Relaxed surfaces of La5Ni2Pd2In (P2/m)

Miller indices refer to the conventional cell with roughly a = 8.0 Å, b = 4.0 Å, c = 7.9 Å, beta = 90.8°. A slab's termination, or an adsorbate's site, needn't be the most stable one. Unless it was free, the lattice is the bulk crystal's, which may come from another functional.

A (11-1) slab (6 In, 30 La, 12 Ni and 12 Pd atoms), relaxed in r2SCAN:
60
Lattice="8.9114 0 0 1.856 8.6806 0 0 0 35.1411" pbc="T T F"
La 6.703 1.334 8.644
Pd 8.94 3.398 8.706
La 6.255 5.242 8.983
La 9.947 6.332 9.246
In 0.885 0.652 9.469
La 3.097 3.35 9.776
Ni 7.767 7.268 9.983
Pd 3.755 6.49 10.087
Ni 5.554 2.663 10.768
La 5.778 8.66 10.759
Ni 7.277 0.412 10.942
La 8.496 3.119 11.521
Pd 1.937 5.124 11.973
La 2.601 8.215 12.585
La 4.853 5.019 12.721
La 8.206 6.6 12.734
In 2.699 2.298 12.905
La 5.982 1.567 13.647
Pd 5.59 8.062 13.643
Ni 8.904 1.893 14.342
Ni 7.175 3.995 14.313
La 1.238 4.384 14.984
Pd 3.506 6.5 15.074
In 4.414 3.592 15.818
La 2.378 0.866 15.912
La 9.789 7.98 15.871
La 6.418 6.306 16.124
Pd 5.315 0.686 16.615
La 7.582 2.83 17.036
Ni 8.933 5.396 17.532
Ni 1.73 3.27 17.609
La 3.081 5.836 18.105
Pd 5.348 7.98 18.526
La 4.244 2.361 19.017
La 8.284 7.8 19.229
La 0.873 0.686 19.271
In 6.249 5.075 19.323
Pd 7.157 2.166 20.067
La 9.425 4.283 20.157
Ni 3.488 4.671 20.828
Ni 1.758 6.774 20.799
Pd 5.073 0.604 21.498
La 4.681 7.099 21.494
In 7.964 6.368 22.236
La 2.456 2.066 22.407
La 5.809 3.647 22.42
La 8.062 0.451 22.556
Pd 8.725 3.542 23.169
La 2.167 5.547 23.62
Ni 3.386 8.254 24.199
La 4.884 0.006 24.382
Ni 5.109 6.003 24.374
Pd 6.907 2.176 25.054
Ni 2.895 1.398 25.158
La 7.565 5.316 25.365
In 9.778 8.014 25.672
La 0.716 2.334 25.895
La 4.408 3.424 26.158
Pd 1.722 5.268 26.435
La 3.96 7.332 26.497

A (10-3) slab (5 In, 25 La, 10 Ni and 10 Pd atoms), relaxed in r2SCAN:
50
Lattice="3.9795 0 0 0 25.1185 0 0 0 26.9674" pbc="T T F"
La 0 2.95 8.002
La 0 7.077 8.258
In 1.99 0.124 8.387
La 1.99 12.427 8.576
Pd 1.99 9.31 8.696
Pd 1.99 15.466 8.656
La 0 17.957 8.71
Ni 1.99 20.126 8.665
La 0 22.395 8.673
Ni 1.99 5.063 9.107
Ni 1.99 2.592 9.922
La 0 10.192 10.792
La 0 14.712 10.751
Pd 1.99 23.301 10.757
In 1.99 7.384 10.929
Pd 1.99 17.126 10.994
La 0 0.493 11.065
La 0 4.67 11.172
La 1.99 20.173 11.246
Ni 1.99 12.436 11.446
Ni 1.99 10.098 12.871
La 0 17.866 13.303
La 0 22.459 13.3
Pd 1.99 24.707 13.438
La 1.99 2.571 13.484
Pd 1.99 5.554 13.529
In 1.99 15.131 13.484
La 0 7.802 13.668
La 0 12.395 13.665
Ni 1.99 20.163 14.096
Ni 1.99 17.825 15.522
La 1.99 10.089 15.721
La 0 0.473 15.795
La 0 4.65 15.902
Pd 1.99 13.135 15.973
In 1.99 22.878 16.039
Pd 1.99 6.96 16.21
La 0 15.549 16.217
La 0 20.069 16.176
Ni 1.99 2.551 17.045
Ni 1.99 0.08 17.86
La 0 7.866 18.294
Ni 1.99 10.135 18.303
La 0 12.305 18.257
Pd 1.99 14.795 18.311
Pd 1.99 20.952 18.272
La 1.99 17.834 18.391
In 1.99 5.018 18.581
La 0 23.184 18.709
La 0 2.193 18.965

A (210) slab (4 In, 20 La, 8 Ni and 8 Pd atoms), relaxed in r2SCAN with the first 20 atoms held:
40
Lattice="7.9348 0 0 -0.0886 11.2657 0 0 0 25.5694" pbc="T T F"
Pd 4.908 0.684 10.636
Ni 6.831 6.383 10.703
La 5.383 3.705 10.84
La 6.679 9.475 10.977
In 7.846 1.426 11.376
La 3.834 7.058 11.376
La 0.99 4.642 11.776
La 2.286 10.412 11.913
Pd 2.849 2.167 12.117
Ni 0.837 7.733 12.05
Ni 6.831 3.572 13.519
Pd 4.82 9.138 13.453
La 5.383 0.893 13.657
La 6.679 6.664 13.794
La 3.834 4.247 14.193
In 7.758 9.88 14.193
La 0.99 1.83 14.592
La 2.286 7.601 14.729
Ni 0.837 4.922 14.867
Pd 2.761 10.621 14.933
La 5.013 5.905 7.866
Pd 5.226 2.971 8.078
La 6.973 0.68 8.268
La 3.62 9.983 8.529
In 7.808 4.088 8.561
La 0.729 7.357 9.039
La 2.463 2.017 9.146
Ni 5.567 7.997 9.078
Pd 2.699 4.962 9.317
Ni 1.037 10.648 9.361
Ni 6.632 0.657 16.208
Pd 4.97 6.343 16.252
La 5.206 9.289 16.424
Ni 2.102 3.308 16.492
La 6.94 3.949 16.531
La 4.048 1.323 17.04
In 7.796 7.217 17.008
La 0.696 10.625 17.301
Pd 2.443 8.334 17.491
La 2.656 5.4 17.704

A (301) slab (5 In, 25 La, 10 Ni and 10 Pd atoms), relaxed in r2SCAN:
50
Lattice="3.9795 0 0 0 25.1882 0 0 0 26.8627" pbc="T T F"
Pd 1.99 2.416 8.008
La 0 10.514 8.225
La 0 15.034 8.352
La 1.99 20.01 8.355
In 1.99 7.643 8.456
La 0 25.155 8.455
La 0 4.83 8.599
Ni 1.99 22.977 8.816
Ni 1.99 16.978 8.932
Pd 1.99 12.778 9.116
Pd 1.99 10.065 10.309
Ni 1.99 5.592 10.568
Ni 1.99 24.619 10.598
La 0 17.889 10.737
La 0 22.217 10.677
La 1.99 2.38 10.752
In 1.99 15.129 11.056
La 0 7.696 11.167
La 0 12.438 11.448
Pd 1.99 20.136 11.61
La 0 0.082 12.826
La 0 4.632 12.981
Pd 1.99 17.56 13.042
Ni 1.99 6.794 13.271
La 1.99 9.986 13.431
In 1.99 22.58 13.431
Ni 1.99 13.178 13.592
Pd 1.99 2.412 13.821
La 0 15.34 13.882
La 0 19.89 14.036
Pd 1.99 25.024 15.252
La 0 7.534 15.415
La 0 12.277 15.695
In 1.99 4.843 15.806
La 0 2.083 16.126
La 1.99 17.593 16.111
La 0 22.944 16.186
Ni 1.99 14.381 16.294
Ni 1.99 20.541 16.265
Pd 1.99 9.908 16.554
Pd 1.99 7.194 17.746
Ni 1.99 2.994 17.931
Ni 1.99 22.183 18.046
La 0 15.142 18.264
In 1.99 12.33 18.407
La 0 20.006 18.408
La 0 4.939 18.51
La 1.99 25.151 18.508
La 0 9.458 18.638
Pd 1.99 17.556 18.855

A (012) slab (4 In, 20 La, 8 Ni and 8 Pd atoms), relaxed in r2SCAN with the first 20 atoms held:
40
Lattice="7.9735 0 0 0.0882 11.2383 0 0 0 25.5101" pbc="T T F"
Pd 1.015 4.963 10.63
La 2.546 7.674 10.729
Ni 3.044 10.557 10.656
La 1.173 1.764 11.021
La 3.943 4.245 11.35
In 7.974 9.864 11.35
La 6.712 6.726 11.68
La 5.339 0.816 11.971
Ni 4.93 9.171 12.045
Pd 6.871 3.526 12.071
Pd 1.015 7.782 13.439
Ni 2.956 2.137 13.465
La 2.546 10.492 13.539
La 1.173 4.582 13.83
In 7.885 1.444 14.16
La 3.943 7.063 14.16
La 6.712 9.544 14.49
La 5.339 3.635 14.781
Ni 4.841 0.752 14.855
Pd 6.871 6.345 14.881
La 2.605 5.086 7.979
Pd 1.259 2.217 8.205
Ni 2.803 7.725 8.208
La 1.257 10.283 8.29
La 4.04 1.333 8.556
In 0.077 7.153 8.552
La 6.741 4.043 8.95
La 5.384 9.212 9.177
Pd 6.855 0.76 9.252
Ni 4.753 6.245 9.352
Ni 3.132 5.063 16.158
La 2.502 2.096 16.333
Pd 1.031 10.549 16.258
La 1.145 7.265 16.56
In 7.808 4.155 16.958
La 3.845 9.975 16.954
La 6.628 1.025 17.22
Ni 5.082 3.583 17.303
Pd 6.626 9.091 17.305
La 5.281 6.222 17.531

A (212) slab (5 In, 25 La, 10 Ni and 10 Pd atoms), relaxed in r2SCAN with the first 16 atoms held:
50
Lattice="11.266 0 0 -5.5603 9.7668 0 0 0 26.9296" pbc="T T F"
La 0.913 9.079 11.723
La 4.634 5.077 12.245
Ni 7.727 5.34 12.396
Ni 3.581 7.799 12.458
La 6.673 8.062 12.609
La -0.872 4.06 13.131
Pd 0.646 1.244 13.557
La 7.028 2.507 13.571
Pd 2.144 3.77 13.585
In -1.385 7.391 13.571
La 3.662 0.954 14.011
La 1.822 6.719 14.534
Ni 4.915 6.982 14.684
Ni 0.769 9.442 14.746
La 3.862 9.705 14.897
La 7.582 5.703 15.419
La 0.812 4.569 8.191
La 4.834 0.741 8.582
Ni 9.446 2.105 8.917
La -4.223 8.761 8.945
Ni 0.454 1.65 9
In 4.208 4.271 9.013
Pd 0.641 7.594 9.134
Pd 7.542 0.452 9.165
La 3.506 7.476 9.403
La 7.398 3.617 9.869
Ni -0.547 3.735 10.091
Ni 6.241 6.332 10.174
La -1.772 6.495 10.404
La 2.079 2.317 10.915
Pd 5.108 2.14 11.126
Pd -2.072 9.372 11.07
La 9.908 0.857 11.169
In 1.4 5.662 11.253
In -4.219 9.086 15.792
La 4.098 4.07 16.043
Pd 8.946 2.884 16.078
Pd -0.572 5.384 16.197
La 0.714 2.663 16.251
La -1.043 8.288 16.686
Ni 3.276 1.178 16.842
Ni 2.18 8.639 17.014
La 6.546 1.436 17.317
La 4.93 7.329 17.62
Pd 6.47 4.5 17.791
Pd -3.46 7.174 18.035
In 9.803 0.805 18.131
La 1.475 6.502 18.223
La -2.062 4.367 18.538
La 1.987 0.23 18.834

A (112) slab (8 In, 40 La, 16 Ni and 16 Pd atoms), relaxed in r2SCAN with the first 38 atoms held:
80
Lattice="11.2386 0 0 5.5113 16.9494 0 0 0 26.2133" pbc="T T F"
Ni 9.147 6.43 11.433
Ni 11.903 14.905 11.433
Pd 4.971 2.1 11.454
La 12.034 5.957 11.521
Pd 7.727 10.575 11.454
La 14.79 14.432 11.521
La 6.716 4.609 11.686
La 9.471 13.084 11.686
In 9.864 3.333 11.785
In 12.619 11.808 11.785
La 1.773 2.057 11.884
La 4.529 10.532 11.884
La 7.693 0.709 12.049
La 10.449 9.184 12.049
Ni 10.58 0.236 12.137
Pd 3.518 4.566 12.116
Ni 13.336 8.711 12.137
Pd 6.273 13.04 12.116
La 7.031 8.047 13.107
La 9.787 16.521 13.107
Pd 7.789 3.053 14.098
Ni 11.966 7.382 14.076
Pd 10.545 11.527 14.098
Ni 14.721 15.857 14.076
La 3.614 6.909 14.165
La 6.369 15.384 14.165
La 9.534 5.562 14.329
La 12.29 14.036 14.329
In 1.443 4.285 14.428
In 4.199 12.76 14.428
La 4.591 3.009 14.527
La 7.347 11.484 14.527
La 10.512 1.661 14.692
La 13.267 10.136 14.692
Ni 2.16 1.188 14.78
Pd 6.336 5.518 14.759
Ni 4.915 9.663 14.78
Pd 9.091 13.993 14.759
La 14.848 14.671 7.964
La 9.45 5.092 8.963
La 11.75 13.4 8.997
Pd 2.253 1.301 9.127
In 7.15 2.524 9.124
La 3.941 3.682 9.118
Pd 4.797 9.774 9.115
In 9.769 10.651 9.137
Ni 6.415 5.403 9.249
La 6.702 12.209 9.159
La 10.22 1.16 9.304
La 12.909 9.569 9.283
La 10.541 16.848 9.297
La 7.522 8.256 9.43
Pd 14.582 12.189 9.396
Ni 9.131 14.312 9.449
Ni 13.312 16.099 9.465
Pd 11.871 3.603 9.629
Ni 10.221 7.917 9.727
La 6.902 15.631 10.375
La 4.215 7.11 10.462
La 7.092 0.509 15.751
La 9.917 8.937 15.839
Ni 6.597 16.651 16.487
Pd 10.674 4.015 16.585
Ni 3.506 8.469 16.749
Ni 7.687 10.256 16.764
Pd 13.475 12.379 16.817
La 9.296 16.312 16.783
La 12.326 6.458 16.91
La 6.277 7.719 16.917
La 15.148 14.999 16.93
Ni 4.892 2.215 16.964
La 7.366 3.936 17.096
In 4.157 5.095 17.09
Pd 9.054 6.317 17.087
La 10.117 12.359 17.054
In 7.049 13.917 17.077
Pd 12.022 14.794 17.099
La 5.069 11.168 17.217
La 1.857 2.526 17.251
La 13.209 9.896 18.249

A (001) slab (4 In, 20 La, 8 Ni and 8 Pd atoms), relaxed in r2SCAN:
40
Lattice="3.9795 0 0 0 15.9471 0 0 0 31.5086" pbc="T T F"
La 1.99 11.557 8.078
Pd 1.99 0.953 8.95
Pd 1.99 8.934 9.207
La 0 14.751 9.249
La 0 6.688 9.469
La 0 2.722 10.406
Ni 1.99 12.919 10.489
Ni 1.99 5.157 10.935
La 0 10.508 10.91
In 1.99 0.231 11.675
In 1.99 7.843 11.903
Ni 1.99 3.061 12.566
La 0 13.584 12.744
Ni 1.99 11.228 12.888
La 0 5.347 13.029
La 0 1.363 14.163
La 0 9.295 14.279
Pd 1.99 15.082 14.68
Pd 1.99 6.994 14.786
La 1.99 12.187 15.557
La 1.99 4.025 15.952
Pd 1.99 9.217 16.723
Pd 1.99 1.13 16.828
La 0 6.917 17.229
La 0 14.849 17.346
La 0 10.865 18.48
Ni 1.99 4.984 18.621
La 0 2.628 18.764
Ni 1.99 13.151 18.942
In 1.99 8.368 19.606
In 1.99 0.034 19.833
La 0 5.704 20.598
Ni 1.99 11.055 20.574
Ni 1.99 3.293 21.02
La 0 13.49 21.102
La 0 9.524 22.04
La 0 1.461 22.259
Pd 1.99 7.277 22.302
Pd 1.99 15.259 22.559
La 1.99 4.654 23.43

A (100) slab (4 In, 20 La, 8 Ni and 8 Pd atoms), relaxed in r2SCAN:
40
Lattice="3.9795 0 0 0 15.8696 0 0 0 31.5861" pbc="T T F"
La 1.99 3.094 7.955
La 0 6.742 9.248
Ni 1.99 8.675 9.3
La 0 14.745 9.349
Ni 1.99 0.868 9.383
La 0 10.455 10.328
Pd 1.99 4.881 10.506
La 0 2.393 10.818
Pd 1.99 12.973 10.783
In 1.99 7.923 11.793
In 1.99 15.723 11.979
Pd 1.99 10.786 12.718
Pd 1.99 2.977 12.991
La 0 5.448 12.973
La 0 13.266 13.108
La 0 8.919 14.315
La 0 1.082 14.488
Ni 1.99 6.903 14.776
Ni 1.99 14.808 14.778
La 1.99 4.044 15.806
La 1.99 11.56 15.78
Ni 1.99 0.796 16.809
Ni 1.99 8.701 16.81
La 0 14.521 17.098
La 0 6.685 17.271
La 0 2.337 18.478
La 0 10.156 18.613
Pd 1.99 12.627 18.595
Pd 1.99 4.817 18.868
In 1.99 15.75 19.607
In 1.99 7.68 19.793
Pd 1.99 2.63 20.803
La 0 13.21 20.768
Pd 1.99 10.722 21.081
La 0 5.149 21.258
La 0 0.859 22.237
Ni 1.99 14.736 22.203
Ni 1.99 6.929 22.286
La 0 8.862 22.338
La 1.99 12.51 23.631

A (001) slab (2 In, 10 La, 4 Ni and 4 Pd atoms), relaxed in r2SCAN with the first 7 atoms held:
20
Lattice="3.9795 0 0 0 7.9735 0 0 0 30.4909" pbc="T T F"
Ni 1.99 3.132 12.768
La 0 5.516 12.894
La 0 1.35 14.236
Pd 1.99 7.047 14.737
La 1.99 4.119 15.754
Pd 1.99 1.191 16.772
La 0 6.888 17.272
La 1.99 3.83 8.019
Pd 1.99 1.162 9.065
La 0 6.887 9.292
Ni 1.99 5.112 10.5
La 0 2.644 10.777
In 1.99 0.059 11.81
La 0 2.802 18.546
Ni 1.99 5.185 18.864
In 1.99 0.26 19.694
Ni 1.99 3.176 20.527
La 0 5.682 20.971
La 0 1.675 22.021
Pd 1.99 7.52 22.416

A (211) slab (4 In, 20 La, 8 Ni and 8 Pd atoms), relaxed in r2SCAN with the first 18 atoms held:
40
Lattice="8.8768 0 0 3.4888 10.7122 0 0 0 25.486" pbc="T T F"
Ni 8.813 2.212 10.684
Pd 5.279 4.873 10.691
La 2.615 0.605 11.047
La 2.122 4.305 11.045
La 6.596 7.617 11.049
Pd 3.439 7.049 11.403
Ni 8.783 9.71 11.41
La 6.05 2.004 11.626
In 7.906 4.773 12.371
La 9.761 7.542 13.115
Pd 3.495 2.497 13.338
Ni 10.517 10.548 13.331
La 9.215 1.929 13.692
La 4.812 5.241 13.697
La 4.32 8.941 13.695
Pd 1.655 4.673 14.051
Ni 6.998 7.334 14.058
La 7.754 10.341 14.274
La 0.453 0.943 7.815
La 4.577 2.89 8.334
Pd 7.044 7.129 8.338
La 8.315 9.824 8.397
La 3.938 6.743 8.547
Ni 6.72 1.363 8.94
Pd 5.245 9.317 8.936
Ni 1.866 2.66 9.018
La 7.927 4.272 9.054
In 9.644 7.139 9.684
La 11.412 9.891 10.562
In 6.148 2.282 15.116
La 7.802 5.229 15.647
Ni 4.899 6.82 15.75
Ni 8.962 8.33 15.848
Pd 1.881 0.284 15.956
La 3.067 3.005 16.275
Pd 8.857 2.532 16.376
La 11.018 6.722 16.431
La 11.229 10.465 16.392
La 6.309 8.419 17.051
In 4.711 0.331 17.416

A (011) slab (6 In, 30 La, 12 Ni and 12 Pd atoms), relaxed in r2SCAN with the first 22 atoms held:
60
Lattice="8.8768 0 0 -0.1585 15.9463 0 0 0 26.3115" pbc="T T F"
In 2.676 0.027 11.377
In 2.597 8 11.377
Ni 1.769 3.062 11.817
Ni 1.69 11.035 11.817
La 5.69 6.769 12.058
La 5.611 14.742 12.058
La 4.532 2.591 12.66
Pd -0.029 6.959 12.699
La 4.453 10.564 12.66
Pd -0.109 14.932 12.699
La 7.967 4.022 13.156
La 7.888 11.995 13.156
Pd 7.086 1.085 13.612
Pd 7.007 9.058 13.612
La 2.525 5.453 13.652
La 2.446 13.426 13.652
La 1.366 1.275 14.254
La 1.287 9.248 14.254
Ni 5.288 4.982 14.495
Ni 5.209 12.956 14.495
In 4.46 0.044 14.934
In 4.381 8.017 14.934
In 0.607 0.492 7.959
La 3.94 14.92 8.619
La 4.191 6.809 8.688
La 6.689 3.556 8.794
Ni 0.273 2.909 9.032
Pd 6.927 15.063 9.071
La 6.218 12.037 9.183
La 2.961 2.666 9.272
Pd 6.907 6.466 9.388
La 2.614 10.718 9.39
Pd 5.078 9.165 10.025
La 0.598 13.76 10.013
Pd 5.321 1.157 10.115
La 0.778 5.495 10.181
Ni 8.635 11.411 10.361
La 8.178 8.997 10.574
Ni 3.566 13.031 10.661
Ni 3.423 5.19 10.8
La 8.396 1.23 10.93
La 7.538 6.814 15.381
Ni 3.634 2.854 15.511
Ni 3.333 10.959 15.651
La 7.598 14.993 15.737
Ni 7.14 12.58 15.951
La 6.278 2.549 16.131
Pd 1.736 6.888 16.196
La 6.301 10.231 16.298
Pd 1.82 14.826 16.286
Pd 0.15 1.578 16.923
La 4.285 13.272 16.922
La 4.096 5.378 17.039
La 0.681 11.953 17.129
Pd -0.028 8.928 17.24
Ni 6.784 5.135 17.279
La 0.368 4.488 17.518
La 2.866 1.235 17.624
La 2.959 9.07 17.693
In 6.45 7.552 18.353
